Relaxed surfaces of Hf3NO (Fddd)

Miller indices refer to the conventional cell with roughly a = 9.0 Å, b = 6.3 Å, c = 19.0 Å. A slab's termination, or an adsorbate's site, needn't be the most stable one. Unless it was free, the lattice is the bulk crystal's, which may come from another functional.

A (100) slab (36 Hf, 12 N and 12 O atoms), relaxed in PBEsol:
60
Lattice="6.2522 0 0 -3.1261 9.6089 0 0 0 26.341" pbc="T T F"
O 0.838 2.405 7.309
O 3.851 2.399 7.309
N 0.827 5.601 7.348
N 0.736 8.812 7.348
Hf 2.368 0.766 7.639
Hf 5.415 0.804 7.58
Hf -0.726 4.001 7.58
Hf 2.321 4.038 7.639
Hf -0.706 7.172 7.636
Hf 2.269 7.242 7.636
Hf 0.773 5.54 9.744
Hf 0.79 8.874 9.744
N 2.325 0.841 9.79
Hf 0.759 2.423 9.771
Hf 3.93 2.381 9.771
N 2.364 3.963 9.79
Hf 3.958 5.518 9.781
O -0.802 7.248 9.822
O 2.365 7.165 9.822
Hf -2.395 8.895 9.781
Hf 2.339 0.755 12.005
O 0.756 2.388 12.016
O 3.933 2.417 12.016
Hf 2.351 4.049 12.005
N 3.902 5.653 12.022
N -2.338 8.76 12.022
Hf 5.468 0.735 12.073
Hf -0.778 4.07 12.073
Hf -0.791 7.208 12.051
Hf 2.354 7.205 12.051
N 5.465 0.849 14.319
Hf 0.772 2.404 14.29
Hf 3.917 2.401 14.29
N -0.775 3.956 14.319
Hf 3.905 5.539 14.268
Hf 0.776 5.56 14.336
O -0.807 7.192 14.325
O 2.37 7.221 14.325
Hf -2.342 8.874 14.268
Hf 0.787 8.853 14.336
O 0.761 2.444 16.519
O 3.928 2.361 16.519
Hf 2.336 0.735 16.597
Hf 5.521 0.714 16.56
Hf -0.832 4.091 16.56
Hf 2.353 4.069 16.597
N 0.762 5.646 16.551
Hf -0.804 7.228 16.57
Hf 2.367 7.185 16.57
N 0.801 8.768 16.551
Hf 0.857 2.367 18.705
Hf 3.832 2.437 18.705
Hf 0.805 5.571 18.702
Hf 0.758 8.843 18.702
Hf 3.852 5.608 18.761
Hf -2.289 8.805 18.761
N 2.39 0.797 18.993
N 2.299 4.008 18.993
O -0.725 7.21 19.032
O 2.288 7.204 19.032

A (013) slab (60 Hf, 20 N and 20 O atoms), relaxed in PBEsol:
100
Lattice="9.0372 0 0 0 13.427 0 0 0 24.0249" pbc="T T F"
O 1.163 5.631 7.309
O 3.355 12.345 7.309
N 5.666 1.191 7.375
N 3.4 3.424 7.378
O 5.588 5.628 7.374
N 7.89 7.905 7.375
N 1.119 10.138 7.378
O 7.968 12.341 7.374
Hf 3.457 1.179 7.593
Hf 1.191 3.412 7.632
Hf 5.558 3.355 7.641
Hf 3.349 5.599 7.641
Hf 7.922 5.699 7.589
Hf 1.062 7.892 7.593
Hf 3.328 10.126 7.632
Hf 7.998 10.069 7.641
Hf 1.17 12.312 7.641
Hf 5.634 12.413 7.589
Hf 7.857 1.123 7.656
Hf 5.699 7.837 7.656
Hf 1.125 1.114 9.722
Hf 5.627 1.078 9.749
Hf 7.922 3.442 9.748
Hf 3.394 7.827 9.722
Hf 7.929 7.791 9.749
Hf 5.633 10.155 9.748
N 7.892 1.21 9.803
Hf 3.392 3.333 9.758
O 1.144 3.381 9.825
O 5.669 3.358 9.799
N 3.413 5.579 9.762
Hf 1.138 5.652 9.773
Hf 5.669 5.669 9.757
N 5.664 7.923 9.803
Hf 1.127 10.047 9.758
O 3.374 10.095 9.825
O 7.887 10.072 9.799
N 1.106 12.293 9.762
Hf 3.38 12.366 9.773
Hf 7.887 12.382 9.757
Hf 3.37 1.139 12.027
O 1.122 1.152 11.992
O 5.64 1.195 12.033
Hf 7.889 1.207 11.998
N 7.884 3.401 11.984
Hf 1.1 3.451 12.034
Hf 3.38 5.618 11.963
Hf 7.938 5.609 11.991
N 1.154 5.659 12.041
Hf 1.148 7.853 12.027
O 3.397 7.865 11.992
Hf 5.667 7.921 11.998
O 7.915 7.908 12.033
N 5.672 10.114 11.984
Hf 3.419 10.165 12.034
Hf 1.138 12.332 11.963
Hf 5.618 12.322 11.991
N 3.365 12.373 12.041
Hf 5.657 3.442 12.062
Hf 7.899 10.155 12.062
N 3.373 1.137 14.221
O 3.368 5.702 14.226
O 7.893 5.679 14.2
N 1.145 7.85 14.221
O 1.15 12.415 14.226
O 5.663 12.392 14.2
Hf 5.643 1.233 14.303
Hf 1.109 1.269 14.275
Hf 3.369 3.391 14.268
Hf 7.899 3.408 14.252
N 5.624 3.481 14.263
Hf 1.115 5.618 14.277
Hf 5.645 5.727 14.266
Hf 7.912 7.946 14.303
Hf 3.41 7.982 14.275
Hf 1.15 10.105 14.268
Hf 5.657 10.121 14.252
N 7.931 10.194 14.263
Hf 3.404 12.332 14.277
Hf 7.911 12.44 14.266
Hf 3.338 1.223 16.369
Hf 7.975 1.168 16.431
Hf 1.115 3.361 16.436
Hf 5.689 3.461 16.384
Hf 7.846 5.648 16.393
Hf 3.48 5.705 16.384
Hf 1.181 7.937 16.369
Hf 5.58 7.881 16.431
Hf 3.404 10.074 16.436
Hf 7.867 10.175 16.384
Hf 1.039 12.418 16.384
Hf 5.71 12.361 16.393
N 1.147 1.155 16.65
N 5.637 5.636 16.647
N 3.371 7.869 16.65
N 7.919 12.349 16.647
O 3.449 3.432 16.651
O 7.874 3.429 16.716
O 1.069 10.146 16.651
O 5.682 10.142 16.716

A (101) slab (36 Hf, 12 N and 12 O atoms), relaxed in PBEsol:
60
Lattice="6.2522 0 0 0 10.6183 0 0 0 27.2802" pbc="T T F"
O 5.44 3.413 7.684
O 3.938 8.722 7.684
Hf 3.809 4.458 8.307
Hf 5.57 9.767 8.307
Hf 0.77 4.545 8.369
Hf 2.356 9.854 8.369
N 0.806 0.718 8.763
N 2.32 6.027 8.763
Hf 5.495 2.083 9.412
Hf 3.883 7.392 9.412
Hf 2.261 2.136 9.576
Hf 0.865 7.446 9.576
N 0.699 3.559 10.235
N 2.428 8.868 10.235
Hf 2.339 4.999 10.899
Hf 5.437 5.005 10.932
Hf 0.787 10.308 10.899
Hf 3.941 10.314 10.932
O 2.347 1.178 11.603
O 5.453 1.234 11.57
O 0.779 6.487 11.603
O 3.925 6.543 11.57
Hf 0.753 2.69 12.247
Hf 2.373 8 12.247
Hf 3.891 2.694 12.319
Hf 5.488 8.003 12.319
N 5.487 4.11 12.989
N 3.892 9.419 12.989
Hf 2.357 0.23 13.64
Hf 5.446 0.23 13.64
Hf 0.769 5.539 13.64
Hf 3.933 5.539 13.64
N 3.892 1.659 14.291
N 5.487 6.968 14.291
Hf 2.373 3.078 15.033
Hf 5.488 3.075 14.962
Hf 0.753 8.387 15.033
Hf 3.891 8.384 14.962
O 3.925 4.535 15.71
O 0.779 4.591 15.678
O 5.453 9.844 15.71
O 2.347 9.9 15.678
Hf 3.941 0.764 16.348
Hf 5.437 6.073 16.348
Hf 0.787 0.769 16.382
Hf 2.339 6.079 16.382
N 2.428 2.209 17.045
N 0.699 7.519 17.045
Hf 0.865 3.632 17.704
Hf 2.261 8.941 17.704
Hf 3.883 3.685 17.868
Hf 5.495 8.994 17.868
N 2.32 5.05 18.517
N 0.806 10.36 18.517
Hf 2.356 1.224 18.911
Hf 0.77 6.533 18.911
Hf 5.57 1.311 18.973
Hf 3.809 6.62 18.973
O 3.938 2.355 19.596
O 5.44 7.665 19.596

A (012) slab (48 Hf, 16 N and 16 O atoms), relaxed in PBEsol:
80
Lattice="9.0372 0 0 4.5186 11.4639 0 0 0 25.0889" pbc="T T F"
N 5.637 10.171 7.477
Hf 7.708 10.13 7.625
Hf 12.596 10.202 7.613
O 7.951 8.043 7.787
O 3.345 8.07 7.8
Hf 5.624 8.072 8.079
Hf 10.182 8.134 8.116
N 10.149 5.957 8.256
Hf 3.289 5.98 8.541
Hf 7.994 5.974 8.544
N 7.879 3.82 8.675
Hf 10.066 3.858 8.905
Hf 5.695 3.876 8.955
O 5.577 1.687 9.129
O 1.152 1.633 9.161
Hf 7.903 1.708 9.219
Hf 3.348 1.706 9.312
Hf 10.171 10.923 9.542
Hf 5.615 10.902 9.587
N 7.912 10.986 9.551
Hf 7.874 8.7 10.154
N 10.135 8.65 10.153
Hf 12.397 8.668 10.159
Hf 10.163 6.405 10.626
Hf 5.63 6.457 10.621
O 7.911 6.434 10.659
O 3.372 6.451 10.704
Hf 3.39 4.229 11.025
Hf 7.925 4.194 11.048
N 5.661 4.314 11.098
N 3.395 2.039 11.401
Hf 5.644 2.127 11.416
Hf 1.135 2.138 11.482
Hf 7.875 11.336 11.764
O 10.138 11.33 11.825
Hf 12.404 11.376 11.819
O 5.623 11.375 11.867
Hf 5.619 9.105 12.243
Hf 10.192 9.143 12.251
N 12.411 9.201 12.314
N 5.664 6.907 12.775
Hf 3.418 7.003 12.846
Hf 7.883 6.965 12.838
O 3.414 4.733 13.222
Hf 5.671 4.732 13.269
O 7.936 4.778 13.264
Hf 10.199 4.772 13.325
Hf 3.384 2.506 13.607
Hf 7.911 2.517 13.673
N 1.124 2.605 13.688
N 7.895 0.33 13.991
Hf 5.631 0.45 14.041
Hf 1.129 0.415 14.064
O 5.665 9.657 14.385
O 10.163 9.674 14.43
Hf 7.911 9.703 14.463
Hf 12.444 9.651 14.468
Hf 5.678 7.44 14.93
Hf 10.2 7.408 14.935
N 7.94 7.458 14.935
N 10.162 5.122 15.538
Hf 3.422 5.206 15.501
Hf 7.904 5.185 15.547
Hf 1.171 2.939 15.777
Hf 5.652 2.936 15.87
O 3.366 3.011 15.928
O 7.979 2.958 15.96
Hf 7.861 0.769 16.134
Hf 3.49 0.786 16.184
N 5.677 0.824 16.413
Hf 5.748 10.128 16.548
Hf 10.08 10.135 16.545
N 7.925 10.151 16.833
Hf 3.414 8.036 17.01
Hf 7.893 7.974 16.973
O 5.693 8.038 17.289
O 10.123 8.066 17.302
Hf 5.478 5.906 17.476
Hf 10.367 5.978 17.464
N 3.4 5.937 17.612
